Relaxed crystal structures

Zr4TaB2 (P63/mmc), relaxed in r2SCAN:
{"group": "P6_3/mmc", "cell": {"a": 3.394, "c": 25.547}, "sites": [["Zr", "4f", "1/3", "2/3", 0.0475], ["Zr", "4f", "1/3", "2/3", 0.6509], ["Ta", "2b", 0, 0, 0.25], ["B", "4f", "1/3", "2/3", 0.2037]]}

Zr4TaB2 (Pmmn), relaxed in r2SCAN:
{"group": "Pmmn", "origin": 2, "cell": {"a": 3.335, "b": 3.178, "c": 22.582}, "sites": [["Ta", "2a", 0.25, 0.25, 0.0411], ["B", "2a", 0.75, 0.75, 0.0738], ["B", "2b", 0.75, 0.25, 0.1157], ["Zr", "2b", 0.25, 0.75, 0.1586], ["Zr", "2b", 0.75, 0.25, 0.2559], ["Zr", "2b", 0.25, 0.75, 0.3529], ["Zr", "2b", 0.75, 0.25, 0.4505]]}

Zr4TaB2 (C2/m), relaxed in r2SCAN:
{"group": "C2/m", "cell": {"a": 30.607, "b": 3.207, "c": 4.902, "beta": 98.88}, "sites": [["Ta", "4i", 0.2644, 0.5, 0.2687], ["B", "4i", 0.2944, 0.5, 0.8286], ["B", "4i", 0.306, 0, 0.0273], ["Zr", "4i", 0.3384, 0, 0.5842], ["Zr", "4i", 0.371, 0.5, 0.1178], ["Zr", "4i", 0.4351, 0.5, 0.6833], ["Zr", "4i", 0.4685, 0, 0.218]]}

Zr4TaB2 (I4/mcm), relaxed in r2SCAN:
{"group": "I4/mcm", "cell": {"a": 6.251, "c": 13.04}, "sites": [["Zr", "16l", 0.1773, 0.6773, 0.1306], ["Ta", "4c", 0, 0, 0], ["B", "8h", 0.3948, 0.8948, 0]]}

Zr2TaB2 (P4/mbm), no spin, relaxed in r2SCAN:
{"group": "P4/mbm", "cell": {"a": 6.424, "c": 3.469}, "sites": [["Zr", "4h", 0.1822, 0.6822, 0.5], ["Ta", "2a", 0, 0, 0], ["B", "4g", 0.3983, 0.8983, 0]]}

ZrTa2B4 (Immm), no spin, relaxed in r2SCAN:
{"group": "Immm", "cell": {"a": 3.373, "b": 14.169, "c": 3.162}, "sites": [["Zr", "2c", 0.5, 0.5, 0], ["Ta", "4g", 0, 0.1865, 0], ["B", "4g", 0, 0.3647, 0], ["B", "4h", 0, 0.4341, 0.5]]}

ZrTaB2 (P21/m), no spin, relaxed in r2SCAN:
{"group": "P2_1/m", "cell": {"a": 6.862, "b": 3.185, "c": 4.798, "beta": 110.51}, "sites": [["Ta", "2e", 0.0677, 0.25, 0.2883], ["B", "2e", 0.2102, 0.25, 0.8838], ["B", "2e", 0.2646, 0.75, 0.1081], ["Zr", "2e", 0.4252, 0.75, 0.7115]]}

ZrTaB2 (Pmn21), no spin, relaxed in r2SCAN:
{"group": "Pmn2_1", "cell": {"a": 3.17, "b": 6.414, "c": 4.843}, "sites": [["Ta", "2a", 0, 0.0684, 0.254], ["B", "2a", 0, 0.2122, 0.7897], ["B", "2a", 0.5, 0.2662, 0.9784], ["Zr", "2a", 0.5, 0.4221, 0.5051]]}

Zr4TaB2 (Cmc21), relaxed in r2SCAN:
{"group": "Cmc2_1", "cell": {"a": 3.166, "b": 152.018, "c": 4.924}, "sites": [["Ta", "4a", 0, 0.2529, 0.2527], ["B", "4a", 0, 0.259, 0.795], ["B", "4a", 0.5, 0.2612, 0.9772], ["Zr", "4a", 0.5, 0.2677, 0.5078], ["Zr", "4a", 0, 0.2743, 0.0078], ["B", "4a", 0, 0.2808, 0.4773], ["B", "4a", 0.5, 0.283, 0.2951], ["Ta", "4a", 0.5, 0.2891, 0.7527], ["Ta", "4a", 0, 0.2949, 0.2526], ["B", "4a", 0, 0.301, 0.7952], ["B", "4a", 0.5, 0.3032, 0.9773], ["Zr", "4a", 0.5, 0.3097, 0.5077], ["Zr", "4a", 0, 0.3164, 0.0077], ["B", "4a", 0, 0.3228, 0.4781], ["B", "4a", 0.5, 0.325, 0.2952], ["Ta", "4a", 0.5, 0.3312, 0.754], ["Ta", "4a", 0, 0.3369, 0.2519], ["B", "4a", 0, 0.343, 0.7979], ["B", "4a", 0.5, 0.3453, 0.9772], ["Zr", "4a", 0.5, 0.3513, 0.5014], ["Zr", "4a", 0, 0.3586, 0.0019], ["Zr", "4a", 0, 0.3701, 0.5024], ["Zr", "4a", 0.5, 0.3792, 0.0039], ["Zr", "4a", 0, 0.3891, 0.5042], ["Zr", "4a", 0, 0.3987, 0.0056], ["Zr", "4a", 0.5, 0.4083, 0.5053], ["Zr", "4a", 0, 0.418, 0.0051], ["Zr", "4a", 0, 0.4276, 0.5058], ["Zr", "4a", 0.5, 0.4373, 0.0058], ["Zr", "4a", 0, 0.4469, 0.5058], ["Zr", "4a", 0, 0.4565, 0.0057], ["Zr", "4a", 0.5, 0.4663, 0.5057], ["Zr", "4a", 0, 0.4758, 0.0058], ["Zr", "4a", 0, 0.4862, 0.5058], ["Zr", "4a", 0.5, 0.4946, 0.0059]]}

ZrTaB2 (Pmc21), no spin, relaxed in r2SCAN:
{"group": "Pmc2_1", "cell": {"a": 3.163, "b": 4.92, "c": 6.358}, "sites": [["Ta", "2a", 0, 0.883, 0.177], ["Zr", "2b", 0.5, 0.6237, 0.8242], ["B", "2a", 0, 0.3245, 0.0212], ["B", "2b", 0.5, 0.1442, 0.9679]]}

Zr4TaB2 (Pm), relaxed in r2SCAN:
{"group": "Pm", "cell": {"a": 83.272, "b": 3.159, "c": 4.966, "beta": 89.16}, "sites": [["Zr", "1b", 0.9866, 0.5, 0.627], ["B", "1b", 0.9971, 0.5, 0.146], ["B", "1a", 0.0012, 0, 0.317], ["Ta", "1a", 0.0132, 0, 0.8778], ["Zr", "1b", 0.0244, 0.5, 0.3672], ["B", "1b", 0.0353, 0.5, 0.8428], ["B", "1a", 0.0394, 0, 0.6648], ["Ta", "1a", 0.0512, 0, 0.1002], ["Zr", "1b", 0.0625, 0.5, 0.6051], ["B", "1b", 0.0734, 0.5, 0.1247], ["B", "1a", 0.0774, 0, 0.3], ["Ta", "1a", 0.0893, 0, 0.8602], ["Zr", "1b", 0.1006, 0.5, 0.3497], ["B", "1b", 0.1115, 0.5, 0.8246], ["B", "1a", 0.1155, 0, 0.6472], ["Ta", "1a", 0.1274, 0, 0.0813], ["Zr", "1b", 0.1387, 0.5, 0.5862], ["B", "1b", 0.1496, 0.5, 0.1059], ["B", "1a", 0.1536, 0, 0.2814], ["Ta", "1a", 0.1655, 0, 0.8415], ["Zr", "1b", 0.1768, 0.5, 0.331], ["B", "1b", 0.1877, 0.5, 0.8058], ["B", "1a", 0.1917, 0, 0.6285], ["Ta", "1a", 0.2036, 0, 0.0625], ["Zr", "1b", 0.2149, 0.5, 0.5675], ["B", "1b", 0.2258, 0.5, 0.0872], ["B", "1a", 0.2298, 0, 0.2627], ["Ta", "1a", 0.2417, 0, 0.8227], ["Zr", "1b", 0.253, 0.5, 0.3121], ["B", "1b", 0.2639, 0.5, 0.787], ["B", "1a", 0.2679, 0, 0.6097], ["Ta", "1a", 0.2798, 0, 0.0437], ["Zr", "1b", 0.2911, 0.5, 0.5486], ["B", "1b", 0.302, 0.5, 0.0685], ["B", "1a", 0.306, 0, 0.244], ["Ta", "1a", 0.3179, 0, 0.8036], ["Zr", "1b", 0.3292, 0.5, 0.293], ["B", "1b", 0.3401, 0.5, 0.7691], ["B", "1a", 0.344, 0, 0.5913], ["Ta", "1a", 0.3561, 0, 0.0257], ["Zr", "1b", 0.3671, 0.5, 0.5269], ["B", "1b", 0.3784, 0.5, 0.0491], ["B", "1a", 0.3826, 0, 0.2251], ["Ta", "1a", 0.3925, 0, 0.7726], ["Zr", "1b", 0.4064, 0.5, 0.2636], ["Zr", "1a", 0.4264, 0, 0.7618], ["Zr", "1a", 0.4435, 0, 0.253], ["Zr", "1b", 0.4606, 0.5, 0.7466], ["Zr", "1a", 0.4786, 0, 0.2428], ["Zr", "1a", 0.496, 0, 0.7379], ["Zr", "1b", 0.5136, 0.5, 0.2333], ["Zr", "1a", 0.5312, 0, 0.7293], ["Zr", "1a", 0.5487, 0, 0.2249], ["Zr", "1b", 0.5663, 0.5, 0.7207], ["Zr", "1a", 0.5839, 0, 0.2163], ["Zr", "1a", 0.6015, 0, 0.712], ["Zr", "1b", 0.619, 0.5, 0.2079], ["Zr", "1a", 0.6366, 0, 0.7036], ["Zr", "1a", 0.6542, 0, 0.1993], ["Zr", "1b", 0.6718, 0.5, 0.695], ["Zr", "1a", 0.6894, 0, 0.1907], ["Zr", "1a", 0.7069, 0, 0.6863], ["Zr", "1b", 0.7245, 0.5, 0.1821], ["Zr", "1a", 0.7421, 0, 0.6779], ["Zr", "1a", 0.7596, 0, 0.1735], ["Zr", "1b", 0.7772, 0.5, 0.6692], ["Zr", "1a", 0.7948, 0, 0.165], ["Zr", "1a", 0.8123, 0, 0.6607], ["Zr", "1b", 0.8299, 0.5, 0.1565], ["Zr", "1a", 0.8474, 0, 0.6522], ["Zr", "1a", 0.865, 0, 0.1483], ["Zr", "1b", 0.8826, 0.5, 0.644], ["Zr", "1a", 0.9002, 0, 0.1397], ["Zr", "1a", 0.9176, 0, 0.6365], ["Zr", "1b", 0.9355, 0.5, 0.1327], ["Zr", "1a", 0.9522, 0, 0.629], ["Zr", "1a", 0.973, 0, 0.1252]]}

Zr4TaB2 (Pmmn), relaxed in r2SCAN:
{"group": "Pmmn", "origin": 2, "cell": {"a": 3.323, "b": 3.187, "c": 113.063}, "sites": [["Ta", "2a", 0.25, 0.25, 0.008], ["B", "2a", 0.75, 0.75, 0.0144], ["B", "2b", 0.75, 0.25, 0.0231], ["Zr", "2b", 0.25, 0.75, 0.0314], ["B", "2b", 0.75, 0.25, 0.0397], ["B", "2a", 0.75, 0.75, 0.0484], ["Ta", "2a", 0.25, 0.25, 0.0548], ["Ta", "2a", 0.75, 0.75, 0.0708], ["B", "2a", 0.25, 0.25, 0.0772], ["B", "2b", 0.25, 0.75, 0.0859], ["Zr", "2b", 0.75, 0.25, 0.0942], ["B", "2b", 0.25, 0.75, 0.1025], ["B", "2a", 0.25, 0.25, 0.1112], ["Ta", "2a", 0.75, 0.75, 0.1176], ["Ta", "2a", 0.25, 0.25, 0.1337], ["B", "2a", 0.75, 0.75, 0.1403], ["B", "2b", 0.75, 0.25, 0.1487], ["Zr", "2b", 0.25, 0.75, 0.1573], ["Zr", "2b", 0.75, 0.25, 0.1766], ["Zr", "2b", 0.25, 0.75, 0.196], ["Zr", "2b", 0.75, 0.25, 0.2155], ["Zr", "2b", 0.25, 0.75, 0.2352], ["Zr", "2b", 0.75, 0.25, 0.2548], ["Zr", "2b", 0.25, 0.75, 0.2744], ["Zr", "2b", 0.75, 0.25, 0.2941], ["Zr", "2b", 0.25, 0.75, 0.3136], ["Zr", "2b", 0.75, 0.25, 0.3333], ["Zr", "2b", 0.25, 0.75, 0.3529], ["Zr", "2b", 0.75, 0.25, 0.3725], ["Zr", "2b", 0.25, 0.75, 0.3921], ["Zr", "2b", 0.75, 0.25, 0.4117], ["Zr", "2b", 0.25, 0.75, 0.4313], ["Zr", "2b", 0.75, 0.25, 0.451], ["Zr", "2b", 0.25, 0.75, 0.4706], ["Zr", "2b", 0.75, 0.25, 0.4902]]}

Zr4TaB2 (Pm), relaxed in r2SCAN:
{"group": "Pm", "cell": {"a": 7.835, "b": 3.17, "c": 4.911, "beta": 80.82}, "sites": [["Zr", "1b", 0.855, 0.5, 0.662], ["B", "1b", 0.9764, 0.5, 0.1562], ["B", "1a", 0.0235, 0, 0.3204], ["Ta", "1a", 0.1282, 0, 0.8345], ["Zr", "1b", 0.2795, 0.5, 0.298], ["Zr", "1a", 0.4873, 0, 0.7541], ["Zr", "1a", 0.7159, 0, 0.1958]]}

Zr4TaB2 (P21/m), relaxed in r2SCAN:
{"group": "P2_1/m", "cell": {"a": 4.903, "b": 3.171, "c": 30.562, "beta": 89.97}, "sites": [["Zr", "2e", 0.2451, 0.25, 0.3096], ["Zr", "2e", 0.2497, 0.25, 0.9274], ["Zr", "2e", 0.2502, 0.25, 0.0258], ["Zr", "2e", 0.2513, 0.25, 0.5166], ["Zr", "2e", 0.2536, 0.25, 0.7265], ["Zr", "2e", 0.7528, 0.25, 0.7841], ["Zr", "2e", 0.7513, 0.25, 0.878], ["Zr", "2e", 0.7484, 0.25, 0.1701], ["Ta", "2e", 0.0034, 0.25, 0.6186], ["Ta", "2e", 0.4971, 0.25, 0.4096], ["B", "2e", 0.036, 0.25, 0.4401], ["B", "2e", 0.4595, 0.25, 0.6493], ["B", "2e", 0.7219, 0.25, 0.3392], ["B", "2e", 0.7777, 0.25, 0.5488]]}
